Relaxed surfaces of Hf4B8Ta2PbTl (Pmm2)

Miller indices refer to the conventional cell with roughly a = 3.2 Å, b = 3.4 Å, c = 19.7 Å. A slab's termination, or an adsorbate's site, needn't be the most stable one. Unless it was free, the lattice is the bulk crystal's, which may come from another functional.

A (021) slab (56 B, 28 Hf, 7 Pb, 14 Ta and 7 Tl atoms), relaxed in r2SCAN with the first 44 atoms held:
112
Lattice="3.1392 0 0 0 40.5953 0 0 0 26.5117" pbc="T T F"
B 1.57 19.826 11.126
B 0 18.955 11.199
Hf 1.57 38.324 11.276
B 1.57 16.136 11.434
B 0 17.088 11.354
Ta 0 35.697 11.495
Ta 1.57 13.588 11.646
B 0 33.145 11.708
B 1.57 32.198 11.787
Hf 0 10.954 11.866
B 1.57 30.323 11.943
B 0 29.459 12.015
Hf 1.57 8.231 12.093
Pb 0 26.144 12.291
Tl 1.57 2.858 12.54
Hf 0 20.881 12.73
B 1.57 40.264 12.806
B 0 39.393 12.879
Hf 1.57 18.167 12.956
B 0 37.525 13.034
B 1.57 36.574 13.114
Ta 0 15.539 13.175
Ta 1.57 34.025 13.326
B 0 12.987 13.388
B 1.57 12.04 13.467
Hf 0 31.392 13.546
B 1.57 10.165 13.623
B 0 9.302 13.695
Hf 1.57 28.669 13.773
Pb 0 5.986 13.971
Tl 1.57 23.296 14.22
Hf 0 0.724 14.41
B 1.57 20.106 14.486
B 0 19.235 14.559
Hf 1.57 38.604 14.636
B 0 17.368 14.715
B 1.57 16.416 14.794
Ta 0 35.977 14.855
Ta 1.57 13.868 15.006
B 1.57 32.478 15.147
B 0 33.425 15.068
Hf 0 11.234 15.226
B 1.57 30.603 15.303
B 0 29.74 15.375
Tl 1.57 22.979 7.502
Hf 0 0.13 7.766
B 0 18.528 7.854
B 1.57 19.366 7.875
Hf 1.57 38.046 7.901
B 0 16.747 8.027
B 1.57 15.854 8.235
Ta 0 35.388 8.27
Ta 1.57 13.365 8.418
B 1.57 31.977 8.448
Hf 0 10.685 8.508
B 0 32.883 8.512
B 1.57 30.173 8.56
Hf 1.57 8.064 8.734
B 0 29.378 8.712
Pb 0 25.979 8.956
Tl 1.57 2.558 9.127
Hf 0 20.501 9.182
B 1.57 39.964 9.444
B 0 39.08 9.5
Hf 1.57 17.827 9.639
B 0 37.243 9.63
Ta 0 15.234 9.832
B 1.57 36.297 9.761
B 0 12.708 10.045
Ta 1.57 33.769 9.976
B 1.57 11.761 10.073
Hf 1.57 28.455 10.239
Hf 0 31.17 10.224
Pb 0 5.794 10.337
B 0 9.034 10.326
B 1.57 9.913 10.25
Tl 1.57 22.92 10.809
Hf 0 0.427 11.04
Hf 1.57 8.527 15.464
Pb 0 26.591 15.726
Tl 1.57 3.246 16.212
B 0 39.642 16.249
B 1.57 40.526 16.166
Hf 1.57 18.381 16.283
Hf 0 21.108 16.304
B 0 37.808 16.43
Ta 0 15.789 16.525
B 1.57 36.855 16.462
B 0 13.263 16.735
Ta 1.57 34.334 16.663
B 1.57 12.325 16.866
Hf 0 31.738 16.864
B 1.57 10.478 16.998
B 0 9.601 17.065
Hf 1.57 29.08 17.332
Pb 0 6.401 17.424
Tl 1.57 23.717 17.601
Hf 0 0.926 17.718
B 1.57 20.187 17.767
B 0 19.365 17.927
B 1.57 16.668 17.994
B 0 17.582 18.05
Hf 1.57 38.886 17.997
Ta 0 36.203 18.086
Ta 1.57 14.18 18.228
B 0 33.723 18.262
B 1.57 32.84 18.48
Hf 0 11.517 18.591
B 0 30.237 18.662
B 1.57 31.056 18.679
Hf 1.57 8.871 18.77
Pb 0 26.736 18.947
